Relaxed structures from a DFT study of SiHI3 adsorbed on Si-terminated tetragonal MoSi2(112)

They can include metastable forms and reference structures, such as a clean host or a free molecule. Learned potentials proposed many of the starting structures, and made any amorphous part.

A slab (HI3Mo24Si61), relaxed in rev-vdW-DF2 with the first 48 atoms held:
89
Lattice="12.8556 0 0 -3.222 9.6417 0 0 0 27.5" pbc="T T F"
Si 3.178 3.18 6
Si 9.606 3.18 6
Si -0.039 6.394 6
Si 6.389 6.394 6
Si 3.172 9.608 6
Si 9.6 9.608 6
Si 5.609 2.397 6.673
Si 12.036 2.397 6.673
Si 2.392 5.611 6.673
Si 8.82 5.611 6.673
Si -0.825 8.825 6.673
Si 5.603 8.825 6.673
Mo 1.581 1.583 7.321
Mo 8.009 1.583 7.321
Mo 4.793 4.797 7.321
Mo 11.22 4.797 7.321
Mo 1.576 8.011 7.321
Mo 8.004 8.011 7.321
Si 3.982 0.769 7.968
Si 10.41 0.769 7.968
Si 0.765 3.983 7.968
Si 7.193 3.983 7.968
Si 3.977 7.197 7.968
Si 10.404 7.197 7.968
Si 3.196 3.199 8.641
Si 9.624 3.199 8.641
Si -0.02 6.413 8.641
Si 6.407 6.413 8.641
Si 3.191 9.627 8.641
Si 9.619 9.627 8.641
Mo 5.597 2.385 9.289
Mo 12.024 2.385 9.289
Mo 2.38 5.599 9.289
Mo 8.808 5.599 9.289
Mo -0.836 8.813 9.289
Mo 5.591 8.813 9.289
Si 1.57 1.571 9.937
Si 7.997 1.571 9.937
Si 4.781 4.785 9.937
Si 11.209 4.785 9.937
Si 1.564 7.999 9.937
Si 7.992 7.999 9.937
Si 4 0.787 10.609
Si 10.428 0.787 10.609
Si 0.784 4.001 10.609
Si 7.212 4.001 10.609
Si 3.995 7.215 10.609
Si 10.423 7.215 10.609
Mo 3.189 3.19 11.268
Mo 9.616 3.187 11.262
Mo -0.029 6.404 11.265
Mo 6.398 6.402 11.259
Mo 3.185 9.617 11.27
Mo 9.611 9.617 11.263
Si 5.603 2.408 11.833
Si 2.391 5.617 11.839
Si 8.823 5.617 11.85
Si 12.035 2.403 11.852
Si -0.828 8.831 11.853
Si 5.606 8.829 11.853
Si 1.59 1.571 12.732
Si 8.03 1.569 12.717
Si 4.806 4.785 12.716
Si 11.228 4.782 12.735
Si 1.582 7.997 12.723
Si 8.015 7.999 12.729
Mo 4.022 0.805 13.167
Mo 10.451 0.807 13.172
Mo 0.806 4.021 13.166
Mo 7.238 4.023 13.162
Mo -2.41 7.235 13.172
Mo 4.021 7.234 13.169
Si 6.438 6.366 13.849
Si 3.223 3.148 13.871
Si 9.649 3.152 13.863
Si 0.001 6.365 13.865
Si 3.209 9.555 13.871
Si 9.644 9.579 13.862
Si -0.603 2.305 14.332
Si 5.87 2.26 14.287
Si 2.588 5.523 14.305
Si 9.022 5.519 14.332
Si -0.609 8.733 14.331
Si 5.825 8.722 14.335
H 5.139 4.894 15.641
Si 5.122 4.783 17.126
I 5.693 2.444 17.698
I 2.85 5.312 17.922
I 6.793 6.349 18.009

A slab (HI3Mo24Si61), relaxed in rev-vdW-DF2 with the first 48 atoms held:
89
Lattice="12.8556 0 0 -3.222 9.6417 0 0 0 27.5" pbc="T T F"
Si 3.178 3.18 6
Si 9.606 3.18 6
Si -0.039 6.394 6
Si 6.389 6.394 6
Si 3.172 9.608 6
Si 9.6 9.608 6
Si 5.609 2.397 6.673
Si 12.036 2.397 6.673
Si 2.392 5.611 6.673
Si 8.82 5.611 6.673
Si -0.825 8.825 6.673
Si 5.603 8.825 6.673
Mo 1.581 1.583 7.321
Mo 8.009 1.583 7.321
Mo 4.793 4.797 7.321
Mo 11.22 4.797 7.321
Mo 1.576 8.011 7.321
Mo 8.004 8.011 7.321
Si 3.982 0.769 7.968
Si 10.41 0.769 7.968
Si 0.765 3.983 7.968
Si 7.193 3.983 7.968
Si 3.977 7.197 7.968
Si 10.404 7.197 7.968
Si 3.196 3.199 8.641
Si 9.624 3.199 8.641
Si -0.02 6.413 8.641
Si 6.407 6.413 8.641
Si 3.191 9.627 8.641
Si 9.619 9.627 8.641
Mo 5.597 2.385 9.289
Mo 12.024 2.385 9.289
Mo 2.38 5.599 9.289
Mo 8.808 5.599 9.289
Mo -0.836 8.813 9.289
Mo 5.591 8.813 9.289
Si 1.57 1.571 9.937
Si 7.997 1.571 9.937
Si 4.781 4.785 9.937
Si 11.209 4.785 9.937
Si 1.564 7.999 9.937
Si 7.992 7.999 9.937
Si 4 0.787 10.609
Si 10.428 0.787 10.609
Si 0.784 4.001 10.609
Si 7.212 4.001 10.609
Si 3.995 7.215 10.609
Si 10.423 7.215 10.609
Mo 3.188 3.192 11.263
Mo 9.617 3.188 11.261
Mo -0.028 6.402 11.261
Mo 6.4 6.404 11.262
Mo 3.186 9.617 11.27
Mo 9.609 9.616 11.259
Si 5.606 2.412 11.824
Si 8.822 5.619 11.849
Si -0.83 8.834 11.834
Si 12.039 2.4 11.858
Si 2.393 5.615 11.86
Si 5.605 8.826 11.855
Si 1.586 1.57 12.742
Si 8.028 1.572 12.721
Si 4.8 4.787 12.738
Si 11.23 4.782 12.731
Si 1.587 7.996 12.728
Si 8.013 7.999 12.732
Mo 4.023 0.808 13.154
Mo 10.45 0.807 13.171
Mo 0.807 4.02 13.169
Mo 7.237 4.021 13.166
Mo -2.409 7.235 13.174
Mo 4.019 7.233 13.172
Si 3.219 3.148 13.864
Si 9.65 3.153 13.859
Si 0.008 6.359 13.856
Si 6.432 6.366 13.859
Si 3.209 9.568 13.87
Si 9.64 9.586 13.855
Si 5.826 2.287 14.279
Si 9.02 5.521 14.326
Si -0.599 8.725 14.289
Si 5.805 8.736 14.338
Si -0.625 2.315 14.352
Si 2.595 5.515 14.354
I 1.814 1.449 17.224
I 1.489 8.185 17.254
I 5.711 2.437 17.473
Si 4 0.742 18.097
H 3.957 0.703 19.582

A slab (HI3Mo24Si61), relaxed in rev-vdW-DF2 with the first 48 atoms held:
89
Lattice="12.8556 0 0 -3.222 9.6417 0 0 0 27.5" pbc="T T F"
Si 3.178 3.18 6
Si 9.606 3.18 6
Si -0.039 6.394 6
Si 6.389 6.394 6
Si 3.172 9.608 6
Si 9.6 9.608 6
Si 5.609 2.397 6.673
Si 12.036 2.397 6.673
Si 2.392 5.611 6.673
Si 8.82 5.611 6.673
Si -0.825 8.825 6.673
Si 5.603 8.825 6.673
Mo 1.581 1.583 7.321
Mo 8.009 1.583 7.321
Mo 4.793 4.797 7.321
Mo 11.22 4.797 7.321
Mo 1.576 8.011 7.321
Mo 8.004 8.011 7.321
Si 3.982 0.769 7.968
Si 10.41 0.769 7.968
Si 0.765 3.983 7.968
Si 7.193 3.983 7.968
Si 3.977 7.197 7.968
Si 10.404 7.197 7.968
Si 3.196 3.199 8.641
Si 9.624 3.199 8.641
Si -0.02 6.413 8.641
Si 6.407 6.413 8.641
Si 3.191 9.627 8.641
Si 9.619 9.627 8.641
Mo 5.597 2.385 9.289
Mo 12.024 2.385 9.289
Mo 2.38 5.599 9.289
Mo 8.808 5.599 9.289
Mo -0.836 8.813 9.289
Mo 5.591 8.813 9.289
Si 1.57 1.571 9.937
Si 7.997 1.571 9.937
Si 4.781 4.785 9.937
Si 11.209 4.785 9.937
Si 1.564 7.999 9.937
Si 7.992 7.999 9.937
Si 4 0.787 10.609
Si 10.428 0.787 10.609
Si 0.784 4.001 10.609
Si 7.212 4.001 10.609
Si 3.995 7.215 10.609
Si 10.423 7.215 10.609
Mo 3.187 3.188 11.259
Mo 9.616 3.19 11.265
Mo -0.026 6.403 11.27
Mo 6.399 6.403 11.263
Mo 3.183 9.615 11.262
Mo 9.611 9.617 11.268
Si 5.612 2.404 11.85
Si 12.035 2.403 11.839
Si -0.831 8.836 11.832
Si 2.394 5.615 11.853
Si 8.817 5.617 11.852
Si 5.602 8.831 11.852
Si 1.594 1.571 12.716
Si 8.017 1.568 12.735
Si 4.805 4.785 12.729
Si 11.226 4.783 12.723
Si 1.598 7.997 12.717
Si 8.013 7.998 12.732
Mo 4.026 0.809 13.162
Mo 10.45 0.807 13.165
Mo 0.81 4.019 13.17
Mo 7.234 4.021 13.172
Mo -2.411 7.232 13.167
Mo 4.018 7.235 13.172
Si 3.227 3.151 13.849
Si 9.645 3.151 13.864
Si -0.002 6.34 13.871
Si 6.433 6.365 13.863
Si 3.216 9.58 13.863
Si 9.646 9.575 13.871
Si -0.622 2.307 14.305
Si 5.81 2.306 14.332
Si 2.616 5.506 14.336
Si 9.037 5.519 14.331
Si -0.559 8.685 14.285
Si 5.82 8.732 14.331
H 1.93 1.677 15.639
Si 1.909 1.56 17.123
I -0.719 8.86 17.674
I -0.366 2.06 17.922
I 3.565 3.132 18.02

A slab (HI3Mo24Si61), relaxed in rev-vdW-DF2 with the first 48 atoms held:
89
Lattice="12.8556 0 0 -3.222 9.6417 0 0 0 27.5" pbc="T T F"
Si 3.178 3.18 6
Si 9.606 3.18 6
Si -0.039 6.394 6
Si 6.389 6.394 6
Si 3.172 9.608 6
Si 9.6 9.608 6
Si 5.609 2.397 6.673
Si 12.036 2.397 6.673
Si 2.392 5.611 6.673
Si 8.82 5.611 6.673
Si -0.825 8.825 6.673
Si 5.603 8.825 6.673
Mo 1.581 1.583 7.321
Mo 8.009 1.583 7.321
Mo 4.793 4.797 7.321
Mo 11.22 4.797 7.321
Mo 1.576 8.011 7.321
Mo 8.004 8.011 7.321
Si 3.982 0.769 7.968
Si 10.41 0.769 7.968
Si 0.765 3.983 7.968
Si 7.193 3.983 7.968
Si 3.977 7.197 7.968
Si 10.404 7.197 7.968
Si 3.196 3.199 8.641
Si 9.624 3.199 8.641
Si -0.02 6.413 8.641
Si 6.407 6.413 8.641
Si 3.191 9.627 8.641
Si 9.619 9.627 8.641
Mo 5.597 2.385 9.289
Mo 12.024 2.385 9.289
Mo 2.38 5.599 9.289
Mo 8.808 5.599 9.289
Mo -0.836 8.813 9.289
Mo 5.591 8.813 9.289
Si 1.57 1.571 9.937
Si 7.997 1.571 9.937
Si 4.781 4.785 9.937
Si 11.209 4.785 9.937
Si 1.564 7.999 9.937
Si 7.992 7.999 9.937
Si 4 0.787 10.609
Si 10.428 0.787 10.609
Si 0.784 4.001 10.609
Si 7.212 4.001 10.609
Si 3.995 7.215 10.609
Si 10.423 7.215 10.609
Mo 3.188 3.192 11.263
Mo 9.617 3.188 11.261
Mo -0.028 6.402 11.261
Mo 6.4 6.404 11.262
Mo 3.186 9.617 11.27
Mo 9.609 9.616 11.259
Si 5.606 2.412 11.824
Si 8.822 5.619 11.849
Si -0.831 8.834 11.834
Si 12.039 2.4 11.858
Si 2.393 5.615 11.86
Si 5.605 8.826 11.855
Si 1.586 1.57 12.742
Si 8.028 1.572 12.72
Si 4.8 4.787 12.738
Si 11.23 4.782 12.731
Si 1.587 7.996 12.727
Si 8.013 7.999 12.732
Mo 4.023 0.808 13.154
Mo 10.45 0.807 13.171
Mo 0.807 4.021 13.169
Mo 7.237 4.021 13.166
Mo -2.41 7.235 13.174
Mo 4.019 7.233 13.172
Si 3.219 3.148 13.864
Si 9.65 3.153 13.859
Si 0.008 6.358 13.856
Si 6.432 6.366 13.859
Si 3.208 9.568 13.87
Si 9.64 9.585 13.855
Si 5.828 2.286 14.279
Si 9.02 5.521 14.326
Si -0.597 8.724 14.289
Si 5.806 8.736 14.338
Si -0.624 2.315 14.353
Si 2.596 5.514 14.355
I 1.809 1.444 17.224
I 1.497 8.193 17.253
I 5.701 2.449 17.472
Si 3.998 0.746 18.097
H 3.956 0.708 19.582

A slab (HI3Mo24Si61), relaxed in rev-vdW-DF2 with the first 48 atoms held:
89
Lattice="12.8556 0 0 -3.222 9.6417 0 0 0 27.5" pbc="T T F"
Si 3.178 3.18 6
Si 9.606 3.18 6
Si -0.039 6.394 6
Si 6.389 6.394 6
Si 3.172 9.608 6
Si 9.6 9.608 6
Si 5.609 2.397 6.673
Si 12.036 2.397 6.673
Si 2.392 5.611 6.673
Si 8.82 5.611 6.673
Si -0.825 8.825 6.673
Si 5.603 8.825 6.673
Mo 1.581 1.583 7.321
Mo 8.009 1.583 7.321
Mo 4.793 4.797 7.321
Mo 11.22 4.797 7.321
Mo 1.576 8.011 7.321
Mo 8.004 8.011 7.321
Si 3.982 0.769 7.968
Si 10.41 0.769 7.968
Si 0.765 3.983 7.968
Si 7.193 3.983 7.968
Si 3.977 7.197 7.968
Si 10.404 7.197 7.968
Si 3.196 3.199 8.641
Si 9.624 3.199 8.641
Si -0.02 6.413 8.641
Si 6.407 6.413 8.641
Si 3.191 9.627 8.641
Si 9.619 9.627 8.641
Mo 5.597 2.385 9.289
Mo 12.024 2.385 9.289
Mo 2.38 5.599 9.289
Mo 8.808 5.599 9.289
Mo -0.836 8.813 9.289
Mo 5.591 8.813 9.289
Si 1.57 1.571 9.937
Si 7.997 1.571 9.937
Si 4.781 4.785 9.937
Si 11.209 4.785 9.937
Si 1.564 7.999 9.937
Si 7.992 7.999 9.937
Si 4 0.787 10.609
Si 10.428 0.787 10.609
Si 0.784 4.001 10.609
Si 7.212 4.001 10.609
Si 3.995 7.215 10.609
Si 10.423 7.215 10.609
Mo 3.188 3.189 11.264
Mo 9.618 3.189 11.27
Mo -0.028 6.401 11.262
Mo 6.4 6.403 11.268
Mo 3.182 9.618 11.265
Mo 9.609 9.616 11.259
Si 8.813 5.622 11.831
Si -0.821 8.832 11.849
Si 5.603 8.831 11.84
Si 5.605 2.403 11.852
Si 12.039 2.4 11.853
Si 2.391 5.617 11.852
Si 1.593 1.571 12.73
Si 8.015 1.569 12.723
Si 4.802 4.785 12.733
Si 11.242 4.784 12.716
Si 1.583 7.996 12.736
Si 8.016 8 12.716
Mo 4.023 0.807 13.173
Mo 10.454 0.805 13.17
Mo 0.806 4.021 13.172
Mo 7.233 4.018 13.167
Mo -2.407 7.237 13.162
Mo 4.017 7.235 13.165
Si 9.648 9.58 13.849
Si 9.642 3.126 13.871
Si 3.221 3.153 13.863
Si 0.005 6.367 13.863
Si 6.436 6.363 13.87
Si 3.212 9.58 13.864
Si -0.598 2.294 14.336
Si 5.823 2.307 14.331
Si 2.604 5.522 14.332
Si 9.085 5.471 14.283
Si -0.627 8.737 14.331
Si 5.796 8.738 14.307
H 8.353 8.094 15.632
Si 8.348 7.978 17.116
I 8.941 5.631 17.65
I 6.088 8.482 17.951
I -2.831 9.536 18

A slab (HI3Mo24Si61), relaxed in rev-vdW-DF2 with the first 48 atoms held:
89
Lattice="12.8556 0 0 -3.222 9.6417 0 0 0 27.5" pbc="T T F"
Si 3.178 3.18 6
Si 9.606 3.18 6
Si -0.039 6.394 6
Si 6.389 6.394 6
Si 3.172 9.608 6
Si 9.6 9.608 6
Si 5.609 2.397 6.673
Si 12.036 2.397 6.673
Si 2.392 5.611 6.673
Si 8.82 5.611 6.673
Si -0.825 8.825 6.673
Si 5.603 8.825 6.673
Mo 1.581 1.583 7.321
Mo 8.009 1.583 7.321
Mo 4.793 4.797 7.321
Mo 11.22 4.797 7.321
Mo 1.576 8.011 7.321
Mo 8.004 8.011 7.321
Si 3.982 0.769 7.968
Si 10.41 0.769 7.968
Si 0.765 3.983 7.968
Si 7.193 3.983 7.968
Si 3.977 7.197 7.968
Si 10.404 7.197 7.968
Si 3.196 3.199 8.641
Si 9.624 3.199 8.641
Si -0.02 6.413 8.641
Si 6.407 6.413 8.641
Si 3.191 9.627 8.641
Si 9.619 9.627 8.641
Mo 5.597 2.385 9.289
Mo 12.024 2.385 9.289
Mo 2.38 5.599 9.289
Mo 8.808 5.599 9.289
Mo -0.836 8.813 9.289
Mo 5.591 8.813 9.289
Si 1.57 1.571 9.937
Si 7.997 1.571 9.937
Si 4.781 4.785 9.937
Si 11.209 4.785 9.937
Si 1.564 7.999 9.937
Si 7.992 7.999 9.937
Si 4 0.787 10.609
Si 10.428 0.787 10.609
Si 0.784 4.001 10.609
Si 7.212 4.001 10.609
Si 3.995 7.215 10.609
Si 10.423 7.215 10.609
Mo 3.192 3.188 11.259
Mo 9.614 3.198 11.265
Mo -0.026 6.404 11.259
Mo 6.402 6.406 11.267
Mo 3.183 9.618 11.261
Mo 9.621 9.618 11.26
Si 5.601 2.408 11.847
Si 12.041 2.4 11.833
Si 2.391 5.618 11.845
Si 8.817 5.615 11.842
Si -0.822 8.829 11.84
Si 5.603 8.83 11.844
Si 1.585 1.578 12.736
Si 8.026 1.564 12.714
Si 4.798 4.785 12.736
Si 11.225 4.786 12.736
Si 1.579 7.997 12.732
Si 8.013 8.003 12.747
Mo 10.447 0.793 13.122
Mo 4.021 0.803 13.175
Mo 0.797 4.011 13.158
Mo 7.23 4.021 13.169
Mo 4.016 7.233 13.168
Mo 10.437 7.222 13.164
Si 3.206 3.147 13.861
Si 9.609 3.109 13.909
Si -0.014 6.359 13.866
Si 6.424 6.371 13.858
Si 3.218 9.555 13.859
Si 9.606 9.595 13.862
Si 5.864 2.272 14.307
Si -0.734 2.364 14.346
Si 2.563 5.538 14.305
Si -0.702 8.771 14.296
Si 9.035 5.491 14.384
Si 5.837 8.738 14.411
H 9.1 2.505 15.786
I 8.948 5.318 17.05
I 5.73 8.986 16.987
I 11.842 2.435 17.089
Si 9.197 2.509 17.368
